Relaxed structures from a DFT study of a free-standing (010) film of 8 cation layers cut from polar orthorhombic (Pmn21) HfO2; indexed on a 3.4 × 5.1 × 3.8 Å cell, bare

They can include metastable forms, forms that only their symmetry keeps from distorting, and reference structures, such as a clean host or a free molecule. Many lattices were held, and may come from another functional. Learned potentials proposed many of the starting structures, and made any amorphous part.

A film (16 Hf and 32 O atoms), relaxed in r2SCAN+rVV10:
48
Lattice="5.0933 0 0 -0.5388 5.0648 0 0 0 34.1" pbc="T T F"
O 1.156 1.238 7.018
O 3.434 3.77 7.018
Hf 2.291 2.508 8.038
Hf -0.525 5.04 8.038
O 3.699 1.241 8.875
O 0.883 3.774 8.875
O 1.132 1.26 9.631
O 3.409 3.792 9.631
Hf -0.249 2.501 10.499
Hf 2.028 5.034 10.499
O 3.296 1.604 11.479
O 0.48 4.136 11.479
O 0.734 1.618 12.22
O 3.011 4.15 12.22
Hf 2.311 2.489 13.203
Hf -0.505 5.022 13.203
O 3.704 1.237 14.137
O 0.888 3.769 14.137
O 1.158 1.237 14.713
O 3.436 3.769 14.713
Hf -0.232 2.487 15.646
Hf 2.045 5.02 15.646
O 3.281 1.618 16.638
O 0.465 4.15 16.638
O 0.738 1.614 17.354
O 3.016 4.146 17.354
Hf 2.311 2.49 18.346
Hf -0.505 5.022 18.346
O 3.697 1.243 19.26
O 0.881 3.775 19.26
O 1.157 1.237 19.883
O 3.434 3.769 19.883
Hf -0.233 2.487 20.784
Hf 2.044 5.019 20.784
O 3.353 1.552 21.792
O 0.537 4.085 21.792
O 0.598 1.74 22.616
O 2.875 4.272 22.616
Hf 4.198 0.792 23.613
Hf 1.382 3.325 23.613
O 2.813 2.036 24.45
O -0.003 4.568 24.45
O 0.252 2.048 25.246
O 2.529 4.58 25.246
Hf 1.659 0.782 26.067
Hf 3.937 3.314 26.067
O 2.797 2.05 27.082
O -0.02 4.582 27.082

A film (16 Hf and 32 O atoms), relaxed in r2SCAN+rVV10:
48
Lattice="5.0933 0 0 -0.5388 5.0648 0 0 0 33.9" pbc="T T F"
O 1.158 1.247 6.976
O 3.436 3.779 6.976
Hf 2.293 2.516 7.996
Hf -0.523 5.049 7.996
O 3.701 1.251 8.833
O 0.885 3.783 8.833
O 1.135 1.269 9.589
O 3.412 3.801 9.589
Hf -0.246 2.511 10.456
Hf 2.031 5.043 10.456
O 3.298 1.613 11.437
O 0.482 4.146 11.437
O 0.735 1.628 12.177
O 3.013 4.16 12.177
Hf 2.314 2.499 13.16
Hf -0.503 5.031 13.16
O 3.706 1.247 14.095
O 0.89 3.779 14.095
O 1.16 1.246 14.667
O 3.437 3.779 14.667
Hf -0.23 2.496 15.601
Hf 2.047 5.029 15.601
O 3.28 1.629 16.597
O 0.464 4.162 16.597
O 0.733 1.629 17.303
O 3.011 4.162 17.303
Hf 2.316 2.496 18.299
Hf -0.5 5.029 18.299
O 3.706 1.246 19.233
O 0.89 3.778 19.233
O 1.159 1.246 19.804
O 3.436 3.779 19.804
Hf -0.234 2.499 20.74
Hf 2.043 5.031 20.74
O 3.281 1.628 21.723
O 0.465 4.16 21.723
O 0.751 1.613 22.463
O 3.028 4.146 22.463
Hf 2.3 2.511 23.443
Hf -0.516 5.043 23.443
O 3.68 1.269 24.311
O 0.864 3.801 24.311
O 1.154 1.251 25.067
O 3.431 3.783 25.067
Hf -0.254 2.517 25.904
Hf 2.024 5.049 25.904
O 3.705 1.247 26.924
O 0.889 3.78 26.924

A film (16 Hf and 32 O atoms), relaxed in r2SCAN+rVV10:
48
Lattice="5.0933 0 0 -0.5388 5.0648 0 0 0 34.2" pbc="T T F"
O 0.247 2.067 7.012
O 2.525 4.6 7.012
Hf 4.204 0.8 8.027
Hf 1.388 3.332 8.027
O 2.796 2.066 8.847
O -0.02 4.598 8.847
O 0.264 2.053 9.644
O 2.541 4.586 9.644
Hf 1.648 0.809 10.48
Hf 3.925 3.341 10.48
O 3.142 1.756 11.476
O 0.326 4.288 11.476
O 0.804 1.568 12.302
O 3.082 4.1 12.302
Hf 2.312 2.502 13.309
Hf -0.504 5.034 13.309
O 3.703 1.252 14.209
O 0.887 3.785 14.209
O 1.15 1.258 14.836
O 3.427 3.79 14.836
Hf -0.237 2.506 15.749
Hf 2.04 5.038 15.749
O 3.287 1.627 16.737
O 0.471 4.16 16.737
O 0.74 1.627 17.463
O 3.017 4.16 17.463
Hf 2.31 2.506 18.451
Hf -0.506 5.038 18.451
O 3.697 1.259 19.364
O 0.881 3.791 19.364
O 1.157 1.253 19.991
O 3.434 3.786 19.991
Hf -0.233 2.503 20.891
Hf 2.044 5.036 20.891
O 3.352 1.57 21.898
O 0.536 4.102 21.898
O 0.596 1.758 22.724
O 2.873 4.291 22.724
Hf 4.196 0.811 23.72
Hf 1.38 3.344 23.72
O 2.812 2.056 24.556
O -0.004 4.589 24.556
O 0.251 2.069 25.353
O 2.528 4.602 25.353
Hf 1.659 0.804 26.173
Hf 3.937 3.337 26.173
O 2.796 2.072 27.188
O -0.02 4.605 27.188
